Relaxed structures: I-43d Sc4C3(100) on Fm-3m LiCl(100)

1 cell of Sc4C3(100) on 4 of LiCl(100), with [001] along [011]; the film is strained by −0.1% and −0.1% in the plane and +0.3% along its normal. The learned potential PET-MAD placed the film on the substrate, for up to three pairs of terminations. DFT then relaxed up to 6 Å on each side of the interface, with the rest of the substrate held and the rest of the film rigid, and the same atoms of each slab alone.

The interface (39 C, 32 Cl, 32 Li and 52 Sc atoms), relaxed in r2SCAN+rVV10:
155
Lattice="7.1879 0 0 0 7.1879 0 0 0 57.6" pbc="T T F"
Cl 0.003 3.591 7.17
Cl 3.597 3.591 7.17
Cl 0.003 7.185 7.17
Cl 3.597 7.185 7.17
Li 1.8 1.8 7.346
Li 5.394 1.8 7.346
Li 1.8 5.394 7.346
Li 5.394 5.394 7.346
Li 0.009 0.006 9.71
Li 3.603 0.006 9.71
Li 0.009 3.6 9.71
Li 3.603 3.6 9.71
Cl 1.797 1.794 9.776
Cl 5.391 1.794 9.776
Cl 1.797 5.388 9.776
Cl 5.391 5.388 9.776
Cl 0 0 12.295
Cl 3.594 0 12.295
Li 1.797 1.797 12.295
Li 5.391 1.797 12.295
Cl 0 3.594 12.295
Cl 3.594 3.594 12.295
Li 1.797 5.391 12.295
Li 5.391 5.391 12.295
Li 0 0 14.836
Li 3.594 0 14.836
Cl 1.797 1.797 14.836
Cl 5.391 1.797 14.836
Li 0 3.594 14.836
Li 3.594 3.594 14.836
Cl 1.797 5.391 14.836
Cl 5.391 5.391 14.836
Cl 0 0 17.377
Cl 3.594 0 17.377
Li 1.797 1.797 17.377
Li 5.391 1.797 17.377
Cl 0 3.594 17.377
Cl 3.594 3.594 17.377
Li 1.797 5.391 17.377
Li 5.391 5.391 17.377
Li 0 0 19.919
Li 3.594 0 19.919
Cl 1.797 1.797 19.919
Cl 5.391 1.797 19.919
Li 0 3.594 19.919
Li 3.594 3.594 19.919
Cl 1.797 5.391 19.919
Cl 5.391 5.391 19.919
Li 1.64 1.768 22.437
Cl 7.13 3.572 22.413
Cl 3.569 7.154 22.439
Li 5.385 1.823 22.451
Cl 3.545 3.556 22.466
Li 1.728 5.317 22.476
Li 5.35 5.293 22.488
Cl 7.079 7.105 22.457
Li 3.53 0.025 24.844
Li 3.208 3.309 24.838
Cl 1.589 1.56 24.876
Li 7.109 6.953 24.876
Cl 5.181 1.837 25.143
Cl 1.829 5.347 25.067
Cl 5.224 5.469 25.342
Li 0.61 2.465 26.831
Sc 3.282 5.28 27.361
Sc 4.621 1.95 27.69
C 3.967 7.144 28.322
Sc 6.121 6.558 28.588
Sc 1.804 0.319 28.715
C 6.875 1.582 28.695
C 4.323 4.011 28.689
C 1.236 5.266 28.88
Sc 2.111 3.187 29.259
Sc 6.457 3.701 29.42
C 4.282 3.258 29.963
Sc 3.763 5.516 30.295
Sc 4.325 1.1 30.492
C 5.844 6.245 30.747
C 2.16 0.742 30.845
Sc 0.012 1.228 31.073
Sc 0.807 5.577 31.124
C 0.369 3.4 31.583
Sc 2.513 3.004 32.203
Sc 5.393 3.678 32.215
C 3.126 5.146 32.543
C 4.9 1.549 32.616
Sc 2.548 0.115 32.933
Sc 5.425 6.58 32.932
C 0.393 6.943 33.479
Sc 0.03 1.911 34.016
Sc 0.753 4.787 34.018
C 2.19 2.458 34.376
C 5.785 4.239 34.374
Sc 4.343 1.91 34.737
Sc 3.63 4.785 34.737
C 3.986 6.941 35.277
Sc 1.829 0.111 35.818
Sc 6.143 6.588 35.818
C 6.686 1.554 36.18
C 1.286 5.145 36.182
Sc 1.831 2.986 36.538
Sc 6.142 3.709 36.54
C 3.987 3.349 37.085
Sc 4.347 1.194 37.625
Sc 3.624 5.505 37.623
C 2.191 0.646 37.981
C 5.784 6.051 37.983
Sc 0.036 1.192 38.343
Sc 0.75 5.504 38.343
C 0.392 3.347 38.884
Sc 2.549 2.994 39.425
Sc 5.423 3.704 39.425
C 4.88 1.551 39.789
C 3.092 5.148 39.787
Sc 2.548 0.115 40.146
Sc 5.425 6.58 40.145
C 0.393 6.943 40.692
Sc 0.03 1.911 41.23
Sc 0.753 4.787 41.231
C 2.19 2.458 41.589
C 5.785 4.239 41.588
Sc 3.63 4.785 41.95
Sc 4.343 1.91 41.95
C 3.986 6.941 42.491
Sc 1.829 0.111 43.032
Sc 6.143 6.588 43.032
C 6.686 1.554 43.394
C 1.286 5.145 43.396
Sc 1.831 2.986 43.752
Sc 6.142 3.709 43.753
C 3.987 3.349 44.299
Sc 4.347 1.194 44.838
Sc 3.624 5.505 44.837
C 5.767 5.983 45.139
C 2.224 0.606 45.215
Sc 0.058 1.206 45.534
Sc 0.736 5.542 45.549
C 0.483 3.343 46.208
Sc 2.654 2.928 46.604
Sc 5.507 3.812 46.677
C 5.016 1.648 46.919
C 3.226 5.091 47.09
Sc 5.385 6.664 47.294
Sc 2.485 0.036 47.45
C 0.33 6.85 47.592
Sc 0.948 4.576 48.329
Sc 0.116 1.742 48.367
C 2.254 2.2 48.8
Sc 4.49 2.126 48.973
C 5.878 4.169 48.965
Sc 3.681 5.077 49.322
C 4.559 7.157 49.592
C 1.623 5.977 49.924
Sc 6.533 6.073 50.008
Sc 2.59 0.561 50.468

The strained slab of I-43d Sc4C3(100) alone (39 C and 52 Sc atoms), relaxed in r2SCAN+rVV10:
91
Lattice="7.1879 0 0 0 7.1879 0 0 0 38.4" pbc="T T F"
Sc 3.035 5.085 7.656
Sc 4.45 1.732 7.971
C 3.812 6.925 8.548
C 4.119 3.802 8.917
Sc 5.965 6.36 8.876
Sc 1.634 0.166 8.952
C 6.584 1.319 9.144
C 1.159 5.091 9.114
Sc 1.952 2.99 9.496
Sc 6.283 3.47 9.656
C 4.097 3.07 10.209
Sc 3.597 5.329 10.553
Sc 4.223 0.924 10.74
C 5.699 5.968 11.022
C 2.047 0.532 11.085
Sc 7.082 1.02 11.371
Sc 0.675 5.369 11.37
C 0.252 3.207 11.833
Sc 2.396 2.815 12.445
Sc 5.279 3.509 12.461
C 2.998 4.956 12.802
C 4.796 1.361 12.863
Sc 5.303 6.387 13.184
Sc 2.425 7.111 13.185
C 0.271 6.751 13.731
Sc 7.096 1.718 14.269
Sc 0.631 4.595 14.27
C 2.067 2.265 14.628
C 5.663 4.047 14.627
Sc 4.221 1.718 14.989
Sc 3.508 4.593 14.989
C 3.863 6.748 15.529
Sc 6.021 6.395 16.07
Sc 1.706 7.106 16.071
C 6.564 1.361 16.432
C 1.163 4.952 16.434
Sc 1.709 2.793 16.791
Sc 6.019 3.517 16.792
C 3.865 3.157 17.338
Sc 4.225 1.001 17.877
Sc 3.502 5.312 17.875
C 2.069 0.453 18.233
C 5.661 5.859 18.235
Sc 7.102 0.999 18.596
Sc 0.627 5.312 18.596
C 0.269 3.155 19.136
Sc 2.427 2.801 19.677
Sc 5.3 3.512 19.677
C 4.757 1.359 20.041
C 2.97 4.955 20.039
Sc 5.303 6.387 20.397
Sc 2.425 7.111 20.399
C 0.271 6.751 20.944
Sc 7.096 1.718 21.482
Sc 0.631 4.595 21.484
C 2.067 2.265 21.842
C 5.663 4.047 21.84
Sc 4.221 1.718 22.202
Sc 3.508 4.593 22.202
C 3.863 6.748 22.743
Sc 6.021 6.395 23.284
Sc 1.706 7.106 23.284
C 6.564 1.361 23.646
C 1.163 4.952 23.648
Sc 1.709 2.793 24.004
Sc 6.019 3.517 24.005
C 3.865 3.157 24.551
Sc 4.225 1.001 25.091
Sc 3.502 5.312 25.089
C 5.645 5.79 25.392
C 2.102 0.413 25.468
Sc 7.123 1.013 25.787
Sc 0.614 5.35 25.802
C 0.36 3.151 26.46
Sc 2.531 2.736 26.856
Sc 5.385 3.62 26.929
C 4.894 1.455 27.171
C 3.104 4.899 27.342
Sc 5.262 6.472 27.546
Sc 2.362 7.031 27.702
C 0.208 6.657 27.844
Sc 7.181 1.55 28.619
Sc 0.826 4.384 28.581
C 2.131 2.007 29.052
Sc 4.367 1.934 29.225
C 5.756 3.976 29.217
Sc 3.558 4.885 29.574
C 4.437 6.965 29.845
C 1.501 5.784 30.177
Sc 6.41 5.88 30.26
Sc 2.467 0.369 30.721
